Relaxed surfaces of MoGeSi (P4/nmm)

Miller indices refer to the conventional cell with roughly a = 3.4 Å, c = 7.7 Å. A slab's termination, or an adsorbate's site, needn't be the most stable one. Unless it was free, the lattice is the bulk crystal's, which may come from another functional.

A (001) slab with H added as an adsorbate (Ge16HMo16Si16), relaxed in r2SCAN with the first 24 atoms held:
49
Lattice="6.8417 0 0 0 6.8417 0 0 0 28.3572" pbc="T T F"
Ge 2.566 2.566 6.191
Ge 5.986 2.566 6.191
Ge 2.566 5.986 6.191
Ge 5.986 5.986 6.191
Mo 0.855 0.855 7.222
Mo 4.276 0.855 7.222
Mo 0.855 4.276 7.222
Mo 4.276 4.276 7.222
Si 2.566 0.855 9.092
Si 5.986 0.855 9.092
Si 0.855 2.566 9.092
Si 4.276 2.566 9.092
Si 2.566 4.276 9.092
Si 5.986 4.276 9.092
Si 0.855 5.986 9.092
Si 4.276 5.986 9.092
Mo 2.566 2.566 10.971
Mo 5.986 2.566 10.971
Mo 2.566 5.986 10.971
Mo 5.986 5.986 10.971
Ge 0.855 0.855 12.127
Ge 4.276 0.855 12.127
Ge 0.855 4.276 12.127
Ge 4.276 4.276 12.127
Ge 2.565 2.565 13.728
Ge 5.987 2.565 13.728
Ge 2.565 5.987 13.728
Ge 5.987 5.987 13.728
Mo 0.855 0.855 14.886
Mo 4.276 0.855 14.886
Mo 0.855 4.276 14.886
Mo 4.276 4.276 14.891
Si 2.567 0.855 16.76
Si 5.985 0.855 16.76
Si 0.855 2.567 16.76
Si 4.276 2.564 16.763
Si 2.564 4.276 16.763
Si 5.988 4.276 16.763
Si 0.855 5.985 16.76
Si 4.276 5.988 16.763
Mo 2.571 2.571 18.634
Mo 5.981 2.571 18.634
Mo 2.571 5.981 18.634
Mo 5.981 5.981 18.634
Ge 4.276 0.855 19.62
Ge 0.855 4.276 19.62
Ge 0.855 0.855 19.784
Ge 4.276 4.276 19.754
H 0.855 0.855 21.325

A (001) slab with H added as an adsorbate (Ge16HMo16Si16), relaxed in r2SCAN with the first 24 atoms held:
49
Lattice="6.8417 0 0 0 6.8417 0 0 0 28.3572" pbc="T T F"
Ge 2.566 2.566 6.191
Ge 5.986 2.566 6.191
Ge 2.566 5.986 6.191
Ge 5.986 5.986 6.191
Mo 0.855 0.855 7.222
Mo 4.276 0.855 7.222
Mo 0.855 4.276 7.222
Mo 4.276 4.276 7.222
Si 2.566 0.855 9.092
Si 5.986 0.855 9.092
Si 0.855 2.566 9.092
Si 4.276 2.566 9.092
Si 2.566 4.276 9.092
Si 5.986 4.276 9.092
Si 0.855 5.986 9.092
Si 4.276 5.986 9.092
Mo 2.566 2.566 10.971
Mo 5.986 2.566 10.971
Mo 2.566 5.986 10.971
Mo 5.986 5.986 10.971
Ge 0.855 0.855 12.127
Ge 4.276 0.855 12.127
Ge 0.855 4.276 12.127
Ge 4.276 4.276 12.127
Ge 2.566 2.566 13.73
Ge 5.986 2.566 13.725
Ge 2.566 5.986 13.725
Ge 5.986 5.986 13.727
Mo 0.855 0.855 14.888
Mo 4.277 0.855 14.888
Mo 0.855 4.277 14.888
Mo 4.277 4.277 14.888
Si 2.566 0.852 16.754
Si 5.986 0.853 16.765
Si 0.852 2.566 16.754
Si 4.279 2.566 16.754
Si 2.566 4.279 16.754
Si 5.986 4.278 16.765
Si 0.853 5.986 16.765
Si 4.278 5.986 16.765
Mo 5.986 5.986 18.619
Mo 2.566 2.566 18.656
Mo 5.986 2.566 18.663
Mo 2.566 5.986 18.663
Ge 0.85 0.85 19.648
Ge 4.281 0.85 19.648
Ge 0.85 4.281 19.648
Ge 4.281 4.281 19.648
H 2.566 2.566 20.409

A (001) slab with Cl added as an adsorbate (ClGe16Mo16Si16), relaxed in r2SCAN with the first 24 atoms held:
49
Lattice="6.8417 0 0 0 6.8417 0 0 0 28.3572" pbc="T T F"
Ge 2.566 2.566 6.191
Ge 5.986 2.566 6.191
Ge 2.566 5.986 6.191
Ge 5.986 5.986 6.191
Mo 0.855 0.855 7.222
Mo 4.276 0.855 7.222
Mo 0.855 4.276 7.222
Mo 4.276 4.276 7.222
Si 2.566 0.855 9.092
Si 5.986 0.855 9.092
Si 0.855 2.566 9.092
Si 4.276 2.566 9.092
Si 2.566 4.276 9.092
Si 5.986 4.276 9.092
Si 0.855 5.986 9.092
Si 4.276 5.986 9.092
Mo 2.566 2.566 10.971
Mo 5.986 2.566 10.971
Mo 2.566 5.986 10.971
Mo 5.986 5.986 10.971
Ge 0.855 0.855 12.127
Ge 4.276 0.855 12.127
Ge 0.855 4.276 12.127
Ge 4.276 4.276 12.127
Ge 2.565 2.565 13.729
Ge 5.987 2.565 13.729
Ge 2.565 5.987 13.729
Ge 5.987 5.987 13.729
Mo 0.855 0.855 14.887
Mo 4.276 0.855 14.886
Mo 0.855 4.276 14.886
Mo 4.276 4.276 14.891
Si 2.567 0.855 16.763
Si 5.985 0.855 16.763
Si 0.855 2.567 16.763
Si 4.276 2.565 16.764
Si 2.565 4.276 16.764
Si 5.988 4.276 16.764
Si 0.855 5.985 16.763
Si 4.276 5.988 16.764
Mo 2.575 2.575 18.634
Mo 5.977 2.575 18.634
Mo 2.575 5.977 18.634
Mo 5.977 5.977 18.634
Ge 4.276 0.855 19.636
Ge 0.855 4.276 19.636
Ge 0.855 0.855 19.742
Ge 4.276 4.276 19.777
Cl 0.855 0.855 21.938

A (001) slab with Cl added as an adsorbate (ClGe16Mo16Si16), relaxed in r2SCAN with the first 24 atoms held:
49
Lattice="6.8417 0 0 0 6.8417 0 0 0 28.3572" pbc="T T F"
Ge 2.566 2.566 6.191
Ge 5.986 2.566 6.191
Ge 2.566 5.986 6.191
Ge 5.986 5.986 6.191
Mo 0.855 0.855 7.222
Mo 4.276 0.855 7.222
Mo 0.855 4.276 7.222
Mo 4.276 4.276 7.222
Si 2.566 0.855 9.092
Si 5.986 0.855 9.092
Si 0.855 2.566 9.092
Si 4.276 2.566 9.092
Si 2.566 4.276 9.092
Si 5.986 4.276 9.092
Si 0.855 5.986 9.092
Si 4.276 5.986 9.092
Mo 2.566 2.566 10.971
Mo 5.986 2.566 10.971
Mo 2.566 5.986 10.971
Mo 5.986 5.986 10.971
Ge 0.855 0.855 12.127
Ge 4.276 0.855 12.127
Ge 0.855 4.276 12.127
Ge 4.276 4.276 12.127
Ge 2.564 2.566 13.729
Ge 5.985 2.566 13.729
Ge 2.564 5.987 13.729
Ge 5.984 5.987 13.732
Mo 0.854 0.858 14.886
Mo 4.271 0.858 14.887
Mo 0.854 4.275 14.887
Mo 4.271 4.275 14.887
Si 2.563 0.858 16.762
Si 5.983 0.855 16.766
Si 0.854 2.566 16.762
Si 4.271 2.566 16.762
Si 2.563 4.275 16.762
Si 5.984 4.277 16.766
Si 0.852 5.987 16.766
Si 4.274 5.987 16.766
Mo 5.983 5.987 18.605
Mo 2.562 2.566 18.654
Mo 5.984 2.567 18.651
Mo 2.562 5.988 18.651
Ge 0.835 0.839 19.667
Ge 4.289 0.841 19.665
Ge 0.837 4.293 19.671
Ge 4.287 4.292 19.667
Cl 2.565 2.566 21.282
